Relaxed structures from a DFT study of an O vacancy near the interface of amorphous Al2O3 on β-Ga2O3(-201)

They can include metastable forms and reference structures, such as a clean host or a free molecule. Learned potentials proposed many of the starting structures, and made any amorphous part.

A reaction's end (Al48Ga60H2O161), relaxed in HSE06:
271
Lattice="10.5862 0 0 0.3246 10.5813 0 0 0 25.3893" pbc="T T T"
Ga 5.982 8.721 0.095
Ga 3.682 6.703 0.224
Ga 7.864 0.201 0.316
Ga 1.639 4.344 0.331
Ga 9.889 2.35 0.516
O 3.346 4.903 0.815
O 5.448 7.019 0.81
O 7.588 9.191 1.011
O 9.566 0.53 1.127
O 6.785 1.648 1.11
O 1.009 2.762 1.077
O 0.395 5.62 1.111
O 6.128 4.15 1.2
O 8.381 6.262 1.204
O 4.736 10.008 1.154
O 3.873 1.939 1.258
O 2.618 7.726 1.309
O 10.49 8.551 1.336
O 1.835 10.471 1.323
O 8.86 3.55 1.541
Ga 4.287 3.865 2.125
Ga 6.435 5.996 2.081
Ga 2.06 1.671 2.239
Ga 8.669 8.117 2.163
Ga 3.187 9.319 2.182
Ga 1.034 7.229 2.251
Ga 4.977 0.851 2.459
Ga 7.289 3.002 2.488
Ga 9.382 5.07 2.545
Ga 10.829 10.162 2.599
O 2.763 3.267 3.193
O 4.904 5.399 3.155
O 7.103 7.478 3.163
O 3.27 0.453 3.337
O 5.513 2.573 3.314
O 9.887 6.798 3.302
O 0.58 1.157 3.44
O 7.621 4.751 3.392
O 1.477 8.896 3.419
O 9.237 9.534 3.432
O 2.065 6.096 3.465
O 4.27 8.266 3.453
O 6.444 10.351 3.489
O 8.312 1.846 3.606
O 10.523 4.012 3.627
Ga 3.763 6.581 3.995
Ga 5.969 8.635 4.026
Ga 1.661 4.422 4.096
Ga 7.785 0.181 4.151
Ga 9.996 2.342 4.161
Ga 3.183 0.566 5.194
Ga 5.378 2.695 5.187
Ga 7.55 4.825 5.242
Ga 9.757 6.932 5.168
Ga 1.375 9.002 5.257
O 4.892 1.008 5.713
O 7.069 3.131 5.753
O 9.257 5.257 5.752
O 0.852 7.33 5.766
O 3.058 9.476 5.773
O 3.665 6.656 5.895
O 5.862 8.77 5.908
O 7.682 0.305 5.995
O 2.051 1.761 5.985
O 9.866 2.433 6.01
O 4.229 3.88 5.956
O 1.502 4.535 5.962
O 6.402 6.014 5.979
O 8.607 8.103 5.972
O 10.791 10.212 5.995
Ga 0.494 1.178 7.002
Ga 8.1 2.072 7.021
Ga 2.678 3.297 6.989
Ga 10.287 4.185 7.005
Ga 4.848 5.425 6.962
Ga 1.897 6.277 6.982
Ga 7.048 7.542 6.976
Ga 4.092 8.396 6.965
Ga 9.229 9.636 6.994
Ga 6.252 10.529 6.98
O 9.307 0.817 8.014
O 6.538 1.491 8
O 0.91 2.941 8.01
O 8.72 3.617 8.014
O 3.108 5.062 8.005
O 0.342 5.705 8.013
O 5.275 7.175 7.993
O 2.523 7.823 7.975
O 7.453 9.276 8.001
O 4.707 9.944 7.977
O 1.537 0.103 8.228
O 3.72 2.228 8.216
O 5.89 4.359 8.223
O 8.081 6.465 8.229
O 10.266 8.565 8.229
Ga 3.233 0.546 8.773
Ga 5.4 2.685 8.796
Ga 7.573 4.803 8.813
Ga 9.774 6.891 8.802
Ga 1.376 9.001 8.783
Ga 9.201 0.923 9.873
Ga 0.795 3.056 9.87
Ga 2.989 5.165 9.876
Ga 5.179 7.269 9.861
Ga 7.354 9.379 9.866
O 0.313 1.368 10.412
O 2.498 3.48 10.409
O 4.682 5.6 10.44
O 6.87 7.699 10.428
O 9.045 9.821 10.42
O 5.867 0.001 10.621
O 3.127 0.648 10.631
O 8.045 2.12 10.644
O 10.223 4.246 10.644
O 4.013 8.448 10.633
O 1.262 9.101 10.642
O 5.301 2.783 10.659
O 7.479 4.904 10.678
O 1.836 6.347 10.679
O 9.676 7.003 10.667
Ga 1.357 0.287 11.638
Ga 4.646 9.994 11.63
Ga 6.485 1.537 11.65
Ga 3.536 2.42 11.67
Ga 8.671 3.665 11.663
Ga 5.704 4.537 11.717
Ga 0.264 5.774 11.69
Ga 7.895 6.64 11.717
Ga 2.46 7.882 11.669
Ga 10.089 8.743 11.674
O 1.985 1.821 12.633
O 10.705 10.297 12.624
O 4.733 1.176 12.716
O 6.93 3.302 12.741
O 4.128 3.969 12.66
O 6.326 6.077 12.701
O 8.528 8.186 12.661
O 2.877 9.615 12.673
O 7.521 0.453 12.84
O 9.716 2.585 12.838
O 9.121 5.421 12.772
O 0.686 7.54 12.791
O 5.686 8.918 12.835
O 1.302 4.684 12.857
O 3.465 6.85 12.956
Ga 9.218 0.907 13.348
Ga 0.824 3.007 13.393
Ga 7.368 9.359 13.416
Ga 2.969 5.155 13.461
Ga 5.164 7.278 13.462
Al 2.798 9.716 14.443
Al 4.673 1.194 14.519
Al 6.89 3.365 14.541
Al 9.144 5.479 14.594
Al 0.568 7.623 14.606
O 4.455 10.137 14.939
O 6.3 1.741 14.997
O 1.302 0.234 15.135
O 8.552 3.859 15.066
O 0.193 5.953 15.111
O 9.097 0.96 15.183
O 0.747 2.901 15.219
O 5.667 4.514 15.206
O 2.169 8.219 15.162
O 2.883 5.023 15.267
O 8.02 6.659 15.31
O 5.345 7.36 15.304
O 7.273 9.475 15.255
O 3.531 2.291 15.351
O 9.991 8.732 15.404
Al 6.44 6.058 15.916
Al 1.864 1.697 16.002
Al 7.315 0.654 16.113
Al 4.07 3.875 16.097
Al 9.647 2.709 16.202
Al 5.573 9.033 16.161
Al 10.513 10.335 16.164
Al 1.366 5.12 16.439
Al 8.466 8.262 16.423
O 7.976 2.238 17.035
Al 2.343 8.285 16.97
O 5.651 0.097 17.056
O 0.119 1.355 17.116
O 10.488 4.143 17.183
O 3.956 9.022 17.249
O 8.725 10.181 17.235
O 1.502 6.75 17.331
O 6.756 8.035 17.323
O 2.667 4.145 17.429
O 6.93 5.207 17.372
O 1.056 9.447 17.425
O 2.621 1.014 17.536
O 5.104 3.471 17.657
O 9.304 7.139 17.699
Al 4.102 0.107 17.908
Al 6.977 3.357 18.065
Al 1.095 0.402 18.262
Al 8.205 5.887 18.345
Al 3.824 4.051 18.724
Al 0.327 7.33 18.676
Al 7.79 0.466 18.822
Al 10.206 4.048 18.91
O 8.456 4.199 18.956
O 6.636 1.859 19.149
Al 6.627 8.189 19.1
O 10.689 5.682 19.555
O 2.131 7.843 19.594
O 4.386 0.384 19.662
O 4.192 5.487 19.67
O 7.451 6.711 19.712
O 4.926 8.268 19.683
O 7.555 9.546 19.682
O 0.444 2.809 19.848
O 1.171 0.125 19.925
O 9.12 0.615 19.918
O 10.332 8.524 19.87
O 3.5 2.872 19.999
Al 3.622 7.104 20.11
Al 5.246 1.992 20.283
Al 1.935 3.003 20.793
Al 1.258 9.039 20.796
Al 9.073 9.479 20.816
Al 4.431 9.635 20.77
Al 10.529 1.205 20.887
O 5.832 3.641 21
Al 5.037 5.226 21.348
Al 0.297 5.729 21.313
Al 7.983 6.36 21.379
O 1.67 4.589 21.635
O 2.93 9.36 21.735
O 9.221 5.098 21.811
O 4.113 6.796 21.789
O 8.683 7.887 21.845
O 1.543 1.768 21.924
O 10.637 10.126 21.863
O 5.489 1.387 21.976
O 0.914 7.232 21.972
O 5.56 9.233 22.045
O 6.419 6.143 22.111
O 9.463 2.087 22.322
O 8.185 10.285 22.356
Al 5.607 3.042 22.763
O 4.29 4.342 22.759
Al 5.5 7.58 22.818
Al 6.51 10.536 22.765
Al 8.945 3.652 23.032
Al 2.641 4.695 23.139
Al 9.38 0.445 23.175
Al 3.11 9.351 23.527
O 7.205 3.519 23.622
Al 8.631 8.319 23.562
Al 1.708 1.664 23.65
Al 0.96 7.317 23.702
O 6.934 7.973 23.96
O 3.006 0.477 24.078
O 2.049 3.351 24.123
O 2.134 6.036 24.215
O 9.853 7.099 24.218
O 4.253 8.071 24.166
O 0.295 0.857 24.289
H 7.752 0.955 24.298
O 1.577 8.855 24.268
O 5.127 2.404 24.407
O 9.85 4.391 24.36
O 9.529 9.626 24.383
O 5.969 10.408 24.451
H 8.884 2.309 24.745
Al 4.385 0.927 25.146
Al 6.537 3.004 25.252
Al 9.575 5.788 25.334
Al 0.511 9.912 25.376
